Relaxed structures from a DFT study of the reaction O-H* + GaEt3 → O-GaEt2* + C2H6 (first ligand exchange) on hydroxylated wurtzite ZnO(0001), with 5.6 bridging OH per nm²

They can include metastable forms and reference structures, such as a clean host or a free molecule. Learned potentials proposed many of the starting structures, and made any amorphous part.

A slab (C4GaH21O54Zn48), relaxed in r2SCAN+rVV10 with the first 54 atoms held:
128
Lattice="11.174 0 0 -5.587 9.677 0 0 0 27.5" pbc="T T F"
H 0.863 1.576 6
H 6.45 1.576 6
H 0.863 4.802 6
H 6.45 4.802 6
H 0.863 8.027 6
H 6.45 8.027 6
O 0.86 1.577 6.964
O 6.447 1.577 6.964
O 3.672 3.197 6.997
O 9.259 3.197 6.997
O 0.86 4.803 6.964
O 6.447 4.803 6.964
O -1.915 6.423 6.997
O 3.672 6.423 6.997
O 0.86 8.028 6.964
O 6.447 8.029 6.964
O -1.915 9.648 6.997
O 3.672 9.648 6.997
Zn 4.475 1.585 7.592
Zn 10.062 1.585 7.592
Zn 1.898 3.19 7.626
Zn 7.486 3.19 7.626
Zn -1.112 4.81 7.592
Zn 4.475 4.81 7.592
Zn -3.688 6.416 7.626
Zn 1.898 6.416 7.626
Zn -1.112 8.036 7.592
Zn 4.475 8.036 7.592
Zn -3.688 9.642 7.626
Zn 1.898 9.642 7.626
O 4.606 1.587 9.586
O 10.193 1.587 9.586
O 1.752 3.179 9.559
O 7.339 3.179 9.559
O -0.981 4.812 9.586
O 4.606 4.812 9.586
O 1.752 6.405 9.559
O 7.339 6.405 9.559
O -0.981 8.038 9.586
O 4.606 8.038 9.586
O -3.836 9.63 9.559
O 1.752 9.63 9.559
Zn 3.638 3.2 10.166
Zn 9.225 3.2 10.166
Zn -1.949 6.425 10.166
Zn 3.638 6.425 10.166
Zn -1.949 9.651 10.166
Zn 3.638 9.651 10.166
Zn 0.864 1.565 10.272
Zn 6.451 1.565 10.272
Zn 0.864 4.791 10.272
Zn 6.451 4.79 10.272
Zn 0.864 8.016 10.272
Zn 6.451 8.016 10.272
O 3.585 3.19 12.132
O 9.17 3.203 12.134
O -2.028 6.417 12.104
O 3.566 6.421 12.143
O -1.976 9.642 12.111
O 3.62 9.675 12.134
O 0.888 1.552 12.243
O 6.477 1.596 12.221
O 0.889 4.795 12.249
O 6.448 4.776 12.229
O 0.915 8.035 12.231
O 6.448 8.009 12.218
Zn -1.021 8.011 12.64
Zn 4.57 1.58 12.69
Zn 10.147 1.617 12.728
Zn -1.045 4.824 12.681
Zn 4.544 4.81 12.708
Zn 4.542 8.035 12.701
Zn 1.79 3.168 12.933
Zn 7.346 6.393 12.932
Zn -3.774 9.59 12.904
Zn 1.806 9.675 12.915
Zn 7.374 3.192 12.996
Zn 1.768 6.417 12.979
O -1.014 7.951 14.541
O 4.534 1.56 14.61
O 4.458 4.812 14.64
O -1.058 4.902 14.596
O 4.484 8.059 14.632
O 10.178 1.701 14.68
O 7.454 0.061 14.906
O 7.299 6.383 14.907
O -3.713 9.519 14.893
O 1.785 3.109 14.985
O 7.399 3.205 14.991
O 1.719 6.421 15.053
Zn 9.344 0.049 15.323
Zn 3.72 3.157 15.335
Zn -1.976 6.462 15.336
Zn -1.79 9.572 15.319
Zn 0.807 1.417 15.396
Zn -1.862 3.311 15.403
Zn 3.676 6.442 15.37
Zn 0.733 8.161 15.434
Zn 0.695 4.73 15.453
Zn 6.249 1.549 15.628
Zn 6.228 4.785 15.578
Zn 6.249 7.983 15.561
O 10.956 0.043 16.656
O 5.284 3.145 16.7
O 5.253 6.432 16.708
O -0.261 9.453 16.654
O -0.52 3.885 16.883
O -1.254 6.734 17.159
H 3.071 1.331 17.459
H -0.193 3.272 17.547
H -0.98 5.884 17.533
H 10.926 0.029 17.616
H 5.151 3.1 17.651
H 5.144 6.464 17.663
H 1.728 6.772 17.83
H 2.186 8.475 17.803
H -3.389 8.633 17.813
Ga -0.885 8.424 18.112
C 2.744 0.956 18.438
C 1.901 7.648 18.466
C -2.708 9.113 18.53
H 1.715 1.308 18.591
H 2.775 7.423 19.089
H 3.368 1.462 19.18
C 0.656 8.002 19.284
H -3.028 8.764 19.517
H 0.868 8.86 19.93
H 0.4 7.175 19.954

A slab (C4GaH21O54Zn48), relaxed in r2SCAN+rVV10 with the first 54 atoms held:
128
Lattice="11.174 0 0 -5.587 9.677 0 0 0 27.5" pbc="T T F"
H 0.863 1.576 6
H 6.45 1.576 6
H 0.863 4.802 6
H 6.45 4.801 6
H 0.863 8.027 6
H 6.45 8.027 6
O 0.86 1.577 6.964
O 6.447 1.577 6.964
O 3.672 3.197 6.997
O 9.259 3.197 6.997
O 0.86 4.803 6.964
O 6.447 4.803 6.964
O -1.915 6.423 6.997
O 3.672 6.423 6.997
O 0.86 8.028 6.964
O 6.447 8.029 6.964
O -1.915 9.648 6.997
O 3.672 9.649 6.997
Zn 4.475 1.585 7.592
Zn 10.062 1.585 7.592
Zn 1.898 3.19 7.625
Zn 7.486 3.19 7.625
Zn -1.112 4.81 7.592
Zn 4.475 4.81 7.592
Zn -3.689 6.416 7.625
Zn 1.899 6.416 7.625
Zn -1.112 8.036 7.592
Zn 4.475 8.036 7.592
Zn -3.689 9.642 7.625
Zn 1.898 9.642 7.625
O 4.606 1.587 9.586
O 10.193 1.587 9.586
O 1.751 3.179 9.559
O 7.339 3.179 9.559
O -0.981 4.812 9.586
O 4.606 4.812 9.586
O 1.752 6.405 9.559
O 7.339 6.405 9.559
O -0.981 8.038 9.586
O 4.606 8.038 9.586
O -3.836 9.63 9.559
O 1.751 9.63 9.559
Zn 3.638 3.2 10.166
Zn 9.225 3.2 10.166
Zn -1.949 6.425 10.166
Zn 3.638 6.425 10.166
Zn -1.949 9.651 10.166
Zn 3.638 9.651 10.166
Zn 0.864 1.565 10.272
Zn 6.451 1.565 10.272
Zn 0.864 4.791 10.272
Zn 6.451 4.79 10.272
Zn 0.864 8.016 10.272
Zn 6.451 8.016 10.272
O 9.206 0 12.134
O 3.584 3.187 12.132
O 9.171 3.204 12.134
O -2.028 6.417 12.104
O 3.564 6.421 12.146
O -1.976 9.641 12.112
O 0.888 1.554 12.243
O 6.477 1.597 12.222
O 6.447 4.775 12.227
O 0.915 8.035 12.232
O 6.446 8.012 12.216
O 0.891 4.797 12.251
Zn -1.022 8.011 12.643
Zn 4.569 1.578 12.693
Zn 10.147 1.618 12.728
Zn -1.045 4.825 12.683
Zn 4.543 4.808 12.706
Zn 4.54 8.035 12.7
Zn 1.789 3.168 12.935
Zn 7.344 6.394 12.924
Zn -3.774 9.592 12.904
Zn 1.804 9.676 12.917
Zn 7.375 3.192 12.995
Zn 1.766 6.418 12.984
O -1.013 7.946 14.543
O 4.536 1.553 14.614
O 4.456 4.806 14.638
O -1.054 4.903 14.598
O 4.482 8.059 14.631
O 10.178 1.703 14.68
O 7.451 0.062 14.908
O 7.291 6.383 14.894
O -3.712 9.52 14.892
O 1.787 3.109 14.986
O 7.402 3.207 14.989
O 1.719 6.425 15.072
Zn 9.343 0.051 15.321
Zn 3.722 3.152 15.338
Zn -1.987 6.458 15.33
Zn -1.789 9.566 15.324
Zn 0.807 1.417 15.399
Zn -1.861 3.312 15.406
Zn 3.681 6.438 15.362
Zn 0.73 8.162 15.445
Zn 0.697 4.727 15.46
Zn 6.253 1.55 15.627
Zn 6.23 4.785 15.574
Zn 6.25 7.983 15.557
O 10.951 0.04 16.65
O 5.288 3.142 16.699
O 5.26 6.428 16.703
O -0.26 9.434 16.667
O -0.521 3.891 16.886
O -1.351 6.726 17.177
H 3.102 1.367 17.42
H -1.027 5.884 17.53
H 10.927 0.026 17.612
H 5.156 3.093 17.65
H -0.199 3.291 17.566
H 5.173 6.449 17.66
H -3.435 8.684 17.73
Ga -0.943 8.416 18.111
C 2.718 0.993 18.379
H 1.69 1.366 18.482
C -2.766 9.148 18.469
H 1.343 7.587 18.778
H 3.314 1.484 19.154
C 0.487 7.918 19.38
H -3.123 8.801 19.444
H -0.25 5.916 19.847
H 0.829 8.807 19.92
C 0.084 6.82 20.366
H 0.905 6.523 21.026
H -0.743 7.14 21.005
